Relaxed structures from a DFT study of interstitial C at the 90° Shockley partial in Si (Fd-3m)

They can include metastable forms and reference structures, such as a clean host or a free molecule. Learned potentials proposed many of the starting structures, and made any amorphous part.

The defect in the dipole's cell (CSi576), relaxed in r2SCAN:
577
Lattice="18.8433 -18.9121 -0.0004 21.0148 18.9121 -0.0003 0 0 15.3992" pbc="T T T"
Si 16.443 -12.999 0.046
Si 23.08 -12.988 0.043
Si 18.66 -12.206 0.038
Si 25.253 -12.153 0.037
Si 11.929 -9.841 0.032
Si 7.473 -6.641 0.049
Si 9.706 -5.78 0.045
Si 31.844 -3.038 0.032
Si 30.674 3.467 0.035
Si 30.701 5.859 0.024
Si 32.944 6.673 0.046
Si 26.252 9.068 0.002
Si 28.488 9.876 0.031
Si 15.178 12.16 0.031
Si 21.757 12.208 0.03
Si 17.365 12.955 0.01
Si 23.97 13.003 0.042
Si 17.289 15.291 0.049
Si 20.999 -16.151 0.094
Si 16.521 -15.362 0.09
Si 9.697 -3.365 0.065
Si 5.068 -2.741 0.102
Si 38.011 -0.407 0.128
Si 35.322 2.719 0.108
Si 8.643 2.899 0.126
Si 4.333 3.571 0.097
Si 23.874 15.362 0.081
Si 19.446 16.144 0.07
Si 32.089 -0.758 0.246
Si 2.477 0.404 0.179
Si 35.781 0.376 0.191
Si 4.735 -0.387 0.252
Si 9.088 0.621 0.528
Si 11.359 0.629 1.422
Si 29.215 -0.474 1.698
Si 15.748 -0.397 1.692
C 32.918 -0.283 1.723
Si 24.698 0.404 1.714
Si 13.152 -3.471 1.823
Si 19.907 -3.546 1.831
Si 26.506 -3.533 1.833
Si 28.741 -2.806 1.849
Si 15.454 -2.741 1.82
Si 22.145 -2.738 1.825
Si 22.43 -0.388 1.763
Si 18.012 0.392 1.758
Si 18.285 2.741 1.818
Si 24.969 2.753 1.834
Si 11.773 2.91 1.783
Si 20.52 3.546 1.833
Si 27.263 3.497 1.848
Si 13.988 3.594 1.803
Si 14.051 5.932 1.842
Si 15.275 -9.862 1.926
Si 21.953 -9.837 1.918
Si 28.522 -9.794 1.867
Si 17.512 -9.07 1.916
Si 24.152 -9.023 1.91
Si 30.748 -6.776 1.865
Si 17.556 -6.702 1.876
Si 24.189 -6.672 1.874
Si 13.087 -5.851 1.878
Si 19.791 -5.907 1.869
Si 26.401 -5.886 1.857
Si 20.63 5.904 1.869
Si 27.33 5.878 1.891
Si 16.258 6.696 1.865
Si 22.861 6.701 1.881
Si 9.684 6.801 1.86
Si 16.283 9.039 1.902
Si 22.897 9.064 1.916
Si 11.905 9.817 1.864
Si 18.481 9.841 1.913
Si 25.127 9.855 1.93
Si 17.68 -16.151 2.011
Si 19.878 -15.351 2.01
Si 13.04 -13.077 1.976
Si 19.781 -12.994 1.966
Si 15.277 -12.244 1.961
Si 21.98 -12.194 1.961
Si 10.811 -9.017 1.957
Si 10.828 -6.613 1.958
Si 32.926 -5.964 1.963
Si 6.317 -5.876 1.979
Si 32.899 -3.624 2.031
Si 6.245 -3.505 2.014
Si 35.085 -2.851 1.991
Si 8.467 -2.643 2.026
Si 34.664 -0.534 2.045
Si 5.433 2.771 2.032
Si 31.718 2.764 2.05
Si 34.061 3.429 2.009
Si 7.563 3.662 2.038
Si 7.505 5.994 1.967
Si 29.582 6.658 1.961
Si 29.601 9.056 1.958
Si 18.449 12.192 1.951
Si 25.106 12.225 1.963
Si 20.643 12.995 1.961
Si 20.541 15.35 2.001
Si 22.734 16.151 2.014
Si 1.407 -0.401 2.099
Si 39.011 0.399 2.082
Si 5.803 0.425 2.201
Si 8.084 -0.307 2.387
Si 31.439 0.455 2.436
Si 12.377 -0.303 3.417
Si 27.95 0.349 3.561
Si 14.672 0.404 3.592
Si 25.428 -2.739 3.741
Si 12.029 -2.644 3.739
Si 19.091 -0.403 3.688
Si 25.694 -0.388 3.659
Si 21.347 0.405 3.695
Si 14.996 2.747 3.72
Si 17.219 3.534 3.746
Si 10.77 3.758 3.733
Si 18.629 -9.851 3.844
Si 25.225 -9.824 3.838
Si 20.846 -9.055 3.836
Si 14.164 -9.049 3.846
Si 27.422 -9.047 3.793
Si 14.199 -6.667 3.806
Si 20.884 -6.696 3.798
Si 27.43 -6.727 3.782
Si 29.65 -6.054 3.783
Si 16.454 -5.904 3.795
Si 23.099 -5.89 3.791
Si 29.672 -3.749 3.777
Si 16.557 -3.541 3.75
Si 23.207 -3.534 3.753
Si 18.82 -2.754 3.751
Si 28.335 2.694 3.805
Si 21.607 2.757 3.755
Si 23.864 3.55 3.764
Si 17.323 5.889 3.785
Si 23.967 5.914 3.803
Si 10.777 6.063 3.772
Si 12.996 6.739 3.771
Si 19.539 6.691 3.798
Si 26.217 6.689 3.82
Si 19.574 9.048 3.834
Si 13 9.059 3.79
Si 15.198 9.828 3.83
Si 21.786 9.849 3.846
Si 20.997 -16.152 3.941
Si 16.51 -15.37 3.917
Si 16.432 -13.007 3.887
Si 23.078 -12.991 3.891
Si 18.652 -12.213 3.882
Si 25.251 -12.158 3.885
Si 11.925 -9.845 3.879
Si 7.473 -6.641 3.899
Si 9.707 -5.78 3.895
Si 9.698 -3.365 3.914
Si 31.778 -2.831 3.947
Si 35.302 2.724 3.926
Si 4.331 3.569 3.945
Si 30.677 5.875 3.933
Si 32.932 6.667 3.898
Si 26.251 9.069 3.852
Si 28.488 9.875 3.885
Si 15.172 12.16 3.875
Si 21.757 12.208 3.882
Si 17.353 12.967 3.893
Si 23.97 13.002 3.893
Si 17.267 15.307 3.944
Si 23.873 15.361 3.932
Si 19.424 16.152 3.932
Si 5.068 -2.742 3.951
Si 37.885 -0.409 3.985
Si 2.477 0.403 4.028
Si 35.591 0.361 4.013
Si 8.644 2.898 3.975
Si 30.63 3.493 3.983
Si 4.736 -0.388 4.102
Si 9.092 0.621 4.377
Si 31.13 -0.613 4.516
Si 11.362 0.629 5.271
Si 28.935 -0.64 5.412
Si 15.75 -0.397 5.542
Si 22.394 -0.387 5.632
Si 18.014 0.389 5.608
Si 24.64 0.417 5.601
Si 11.773 2.91 5.633
Si 28.52 -9.797 5.716
Si 30.741 -6.791 5.715
Si 17.56 -6.694 5.725
Si 24.153 -6.708 5.722
Si 13.088 -5.852 5.727
Si 19.794 -5.903 5.719
Si 26.355 -5.945 5.703
Si 26.402 -3.614 5.677
Si 13.154 -3.471 5.672
Si 19.905 -3.545 5.682
Si 28.604 -2.935 5.665
Si 15.455 -2.742 5.669
Si 22.141 -2.738 5.677
Si 18.286 2.737 5.667
Si 24.944 2.762 5.7
Si 20.52 3.544 5.684
Si 27.229 3.516 5.724
Si 13.989 3.593 5.653
Si 14.051 5.932 5.691
Si 20.63 5.903 5.719
Si 16.258 6.696 5.713
Si 22.86 6.7 5.732
Si 9.683 6.799 5.709
Si 16.282 9.039 5.749
Si 11.904 9.806 5.716
Si 17.665 -16.152 5.849
Si 13.08 -13.014 5.824
Si 19.771 -13.001 5.812
Si 15.308 -12.211 5.809
Si 21.97 -12.206 5.808
Si 21.937 -9.853 5.766
Si 15.29 -9.84 5.775
Si 17.522 -9.057 5.764
Si 10.811 -9.017 5.808
Si 24.133 -9.049 5.758
Si 10.829 -6.613 5.808
Si 32.914 -5.973 5.795
Si 6.318 -5.875 5.829
Si 27.318 5.892 5.754
Si 7.504 5.993 5.816
Si 29.567 6.683 5.841
Si 22.898 9.063 5.766
Si 29.595 9.073 5.824
Si 18.482 9.835 5.767
Si 25.127 9.855 5.781
Si 18.451 12.184 5.808
Si 25.108 12.225 5.813
Si 20.641 12.999 5.81
Si 19.867 -15.357 5.853
Si 32.851 -3.634 5.853
Si 6.247 -3.505 5.863
Si 34.987 -2.768 5.857
Si 8.469 -2.643 5.875
Si 1.385 -0.401 5.931
Si 38.976 0.398 5.905
Si 31.928 2.697 5.879
Si 5.433 2.771 5.879
Si 34.162 3.525 5.854
Si 7.563 3.662 5.886
Si 20.54 15.357 5.851
Si 22.733 16.154 5.862
Si 34.581 -0.422 6.001
Si 5.807 0.426 6.048
Si 8.086 -0.307 6.235
Si 32.308 0.359 6.234
Si 12.381 -0.303 7.267
Si 27.987 0.327 7.369
Si 14.676 0.403 7.444
Si 19.079 -0.403 7.548
Si 25.715 -0.397 7.498
Si 27.42 -9.053 7.644
Si 27.424 -6.733 7.63
Si 29.644 -6.056 7.629
Si 16.455 -5.903 7.646
Si 23.096 -5.892 7.644
Si 29.646 -3.752 7.602
Si 16.556 -3.541 7.602
Si 23.196 -3.535 7.611
Si 18.818 -2.754 7.605
Si 25.415 -2.746 7.595
Si 12.031 -2.644 7.589
Si 21.329 0.406 7.563
Si 14.996 2.747 7.57
Si 28.376 2.671 7.619
Si 21.598 2.757 7.613
Si 17.22 3.529 7.595
Si 23.851 3.556 7.627
Si 10.77 3.759 7.583
Si 17.325 5.884 7.631
Si 10.777 6.063 7.622
Si 12.997 6.736 7.622
Si 19.54 6.687 7.649
Si 13.002 9.056 7.641
Si 16.447 -12.992 7.739
Si 23.075 -12.993 7.739
Si 18.663 -12.205 7.733
Si 25.249 -12.16 7.734
Si 11.926 -9.844 7.731
Si 18.633 -9.845 7.695
Si 25.222 -9.827 7.688
Si 20.849 -9.053 7.687
Si 14.167 -9.047 7.697
Si 14.199 -6.666 7.657
Si 20.882 -6.694 7.65
Si 9.708 -5.779 7.745
Si 23.961 5.918 7.659
Si 26.21 6.696 7.679
Si 32.942 6.669 7.747
Si 19.576 9.043 7.684
Si 26.249 9.074 7.707
Si 15.199 9.832 7.674
Si 21.787 9.848 7.694
Si 28.484 9.887 7.743
Si 15.17 12.168 7.712
Si 21.759 12.209 7.727
Si 17.345 12.994 7.727
Si 23.971 13.003 7.741
Si 20.993 -16.152 7.785
Si 16.541 -15.353 7.775
Si 7.472 -6.633 7.754
Si 9.701 -3.364 7.764
Si 31.774 -2.877 7.797
Si 5.069 -2.74 7.798
Si 35.342 2.756 7.788
Si 8.643 2.899 7.825
Si 30.709 3.398 7.779
Si 4.329 3.567 7.792
Si 30.704 5.816 7.753
Si 17.246 15.348 7.772
Si 23.875 15.363 7.778
Si 19.421 16.158 7.779
Si 4.732 -0.386 7.941
Si 37.932 -0.397 7.851
Si 2.47 0.404 7.86
Si 35.668 0.397 7.897
Si 31.32 -0.599 8.209
Si 9.094 0.622 8.225
Si 11.362 0.629 9.12
Si 29.069 -0.609 9.178
Si 15.75 -0.397 9.398
Si 24.667 0.409 9.445
Si 26.437 -3.586 9.522
Si 13.154 -3.471 9.523
Si 19.903 -3.544 9.537
Si 28.651 -2.897 9.504
Si 15.456 -2.742 9.522
Si 22.137 -2.738 9.533
Si 22.411 -0.388 9.483
Si 18.014 0.39 9.471
Si 18.281 2.739 9.522
Si 24.965 2.756 9.54
Si 11.773 2.911 9.482
Si 20.516 3.542 9.541
Si 27.264 3.498 9.55
Si 13.988 3.594 9.503
Si 14.05 5.932 9.543
Si 15.292 -9.837 9.626
Si 21.945 -9.844 9.617
Si 28.519 -9.8 9.566
Si 17.525 -9.055 9.616
Si 24.142 -9.038 9.609
Si 30.74 -6.793 9.562
Si 17.561 -6.692 9.577
Si 24.166 -6.695 9.572
Si 32.922 -5.991 9.644
Si 13.089 -5.851 9.578
Si 19.794 -5.902 9.572
Si 26.372 -5.925 9.552
Si 20.629 5.899 9.571
Si 27.33 5.878 9.593
Si 16.26 6.69 9.557
Si 22.857 6.702 9.586
Si 9.682 6.797 9.559
Si 16.287 9.031 9.587
Si 22.897 9.065 9.617
Si 11.904 9.804 9.565
Si 18.481 9.843 9.607
Si 25.124 9.859 9.633
Si 18.449 12.197 9.642
Si 17.689 -16.142 9.706
Si 19.885 -15.348 9.707
Si 13.086 -13.013 9.676
Si 19.781 -12.993 9.664
Si 15.314 -12.209 9.661
Si 21.979 -12.198 9.659
Si 10.813 -9.016 9.657
Si 10.829 -6.612 9.658
Si 6.315 -5.867 9.679
Si 32.867 -3.659 9.697
Si 6.247 -3.499 9.712
Si 34.996 -2.767 9.707
Si 8.47 -2.642 9.723
Si 31.95 2.666 9.728
Si 5.428 2.771 9.729
Si 34.174 3.525 9.707
Si 7.559 3.661 9.736
Si 7.502 5.992 9.666
Si 29.587 6.65 9.664
Si 29.605 9.054 9.66
Si 25.107 12.228 9.662
Si 20.645 12.998 9.655
Si 20.543 15.354 9.692
Si 22.737 16.154 9.708
Si 1.417 -0.398 9.783
Si 39.027 0.411 9.758
Si 34.625 -0.418 9.856
Si 5.804 0.426 9.891
Si 32.343 0.321 10.048
Si 8.085 -0.306 10.081
Si 12.374 -0.302 11.117
Si 28.073 0.325 11.185
Si 25.777 -0.391 11.332
Si 14.668 0.404 11.294
Si 29.661 -3.749 11.445
Si 25.435 -2.735 11.439
Si 12.028 -2.644 11.439
Si 19.099 -0.402 11.405
Si 21.361 0.403 11.423
Si 14.994 2.747 11.421
Si 17.216 3.536 11.448
Si 10.768 3.758 11.433
Si 18.639 -9.84 11.546
Si 25.225 -9.824 11.539
Si 14.17 -9.044 11.548
Si 20.854 -9.048 11.538
Si 27.422 -9.049 11.494
Si 14.202 -6.663 11.508
Si 20.89 -6.689 11.501
Si 27.429 -6.729 11.48
Si 29.649 -6.054 11.477
Si 16.457 -5.901 11.498
Si 23.105 -5.885 11.494
Si 16.559 -3.538 11.455
Si 23.212 -3.528 11.459
Si 18.823 -2.752 11.46
Si 28.396 2.673 11.463
Si 21.608 2.756 11.461
Si 23.865 3.549 11.469
Si 17.321 5.891 11.484
Si 23.966 5.913 11.505
Si 10.775 6.062 11.473
Si 12.994 6.739 11.473
Si 19.537 6.689 11.495
Si 26.217 6.689 11.519
Si 19.575 9.044 11.526
Si 13 9.06 11.494
Si 15.207 9.805 11.515
Si 21.786 9.849 11.543
Si 15.19 12.13 11.544
Si 20.997 -16.149 11.643
Si 16.555 -15.347 11.629
Si 16.454 -12.986 11.591
Si 23.078 -12.99 11.592
Si 18.669 -12.2 11.585
Si 25.251 -12.157 11.585
Si 11.93 -9.84 11.58
Si 7.472 -6.636 11.596
Si 9.707 -5.779 11.594
Si 9.698 -3.364 11.614
Si 31.801 -2.912 11.64
Si 5.071 -2.739 11.648
Si 35.36 2.76 11.639
Si 30.723 3.408 11.614
Si 4.332 3.57 11.646
Si 30.713 5.822 11.596
Si 32.949 6.674 11.597
Si 26.251 9.069 11.552
Si 28.487 9.881 11.578
Si 21.759 12.208 11.576
Si 17.355 12.983 11.571
Si 23.971 13.003 11.59
Si 17.263 15.336 11.614
Si 23.878 15.362 11.626
Si 19.436 16.152 11.624
Si 37.986 -0.399 11.69
Si 2.493 0.409 11.713
Si 35.744 0.404 11.721
Si 8.641 2.899 11.674
Si 4.745 -0.385 11.793
Si 31.358 -0.634 12.012
Si 9.086 0.621 12.076
Si 29.134 -0.599 13.03
Si 11.357 0.628 12.971
Si 15.746 -0.397 13.244
Si 28.667 -2.878 13.342
Si 22.466 -0.387 13.34
Si 18.009 0.392 13.312
Si 24.752 0.401 13.31
Si 11.771 2.91 13.332
Si 28.519 -9.796 13.418
Si 30.74 -6.779 13.419
Si 17.567 -6.688 13.428
Si 24.174 -6.688 13.423
Si 13.087 -5.851 13.428
Si 19.802 -5.898 13.423
Si 26.382 -5.916 13.402
Si 26.452 -3.576 13.369
Si 13.152 -3.471 13.373
Si 19.918 -3.539 13.388
Si 15.453 -2.742 13.371
Si 22.16 -2.733 13.386
Si 18.284 2.741 13.369
Si 24.974 2.755 13.386
Si 20.52 3.547 13.386
Si 27.262 3.498 13.388
Si 13.986 3.594 13.353
Si 14.05 5.932 13.392
Si 20.629 5.905 13.419
Si 27.331 5.879 13.438
Si 16.256 6.697 13.414
Si 22.86 6.702 13.432
Si 9.682 6.799 13.41
Si 16.282 9.04 13.45
Si 11.901 9.814 13.42
Si 13.098 -13 13.526
Si 19.78 -12.993 13.518
Si 15.323 -12.2 13.513
Si 21.979 -12.196 13.511
Si 15.298 -9.831 13.477
Si 21.948 -9.842 13.468
Si 17.53 -9.051 13.467
Si 10.813 -9.016 13.506
Si 24.145 -9.033 13.46
Si 10.828 -6.613 13.508
Si 32.947 -6.051 13.475
Si 6.317 -5.874 13.528
Si 32.917 -3.739 13.498
Si 35.021 -2.79 13.55
Si 7.504 5.994 13.517
Si 29.58 6.67 13.496
Si 22.897 9.065 13.465
Si 29.601 9.065 13.5
Si 18.484 9.83 13.453
Si 25.126 9.855 13.48
Si 18.457 12.177 13.483
Si 25.106 12.226 13.512
Si 20.647 12.993 13.504
Si 20.553 15.348 13.541
Si 17.68 -16.145 13.568
Si 19.879 -15.349 13.563
Si 6.245 -3.504 13.563
Si 8.467 -2.643 13.575
Si 1.436 -0.397 13.63
Si 39.055 0.412 13.607
Si 31.966 2.729 13.571
Si 5.432 2.772 13.582
Si 34.197 3.543 13.561
Si 7.562 3.663 13.588
Si 22.744 16.153 13.556
Si 34.734 -0.425 13.671
Si 5.802 0.426 13.75
Si 32.487 0.407 13.706
Si 8.082 -0.307 13.936
Si 12.374 -0.303 14.967
Si 28.235 0.323 15.102
Si 14.669 0.405 15.142
Si 19.091 -0.402 15.24
Si 25.878 -0.396 15.212
Si 21.349 0.406 15.248
Si 27.426 -9.04 15.346
Si 27.437 -6.716 15.333
Si 29.651 -6.018 15.338
Si 16.455 -5.902 15.346
Si 23.114 -5.88 15.345
Si 29.647 -3.7 15.307
Si 16.558 -3.539 15.302
Si 23.235 -3.523 15.313
Si 18.82 -2.752 15.303
Si 25.468 -2.729 15.299
Si 12.027 -2.643 15.289
Si 14.995 2.748 15.269
Si 28.391 2.691 15.304
Si 21.609 2.758 15.306
Si 17.218 3.535 15.296
Si 23.868 3.551 15.314
Si 10.769 3.758 15.283
Si 17.322 5.891 15.334
Si 10.777 6.063 15.323
Si 12.996 6.739 15.322
Si 19.538 6.693 15.347
Si 13.002 9.059 15.342
Si 18.636 -9.844 15.397
Si 25.229 -9.818 15.389
Si 14.167 -9.045 15.397
Si 20.854 -9.047 15.389
Si 14.2 -6.665 15.358
Si 20.895 -6.688 15.351
Si 23.967 5.914 15.352
Si 26.219 6.687 15.368
Si 19.573 9.049 15.382
Si 15.201 9.828 15.383
Si 21.786 9.849 15.394
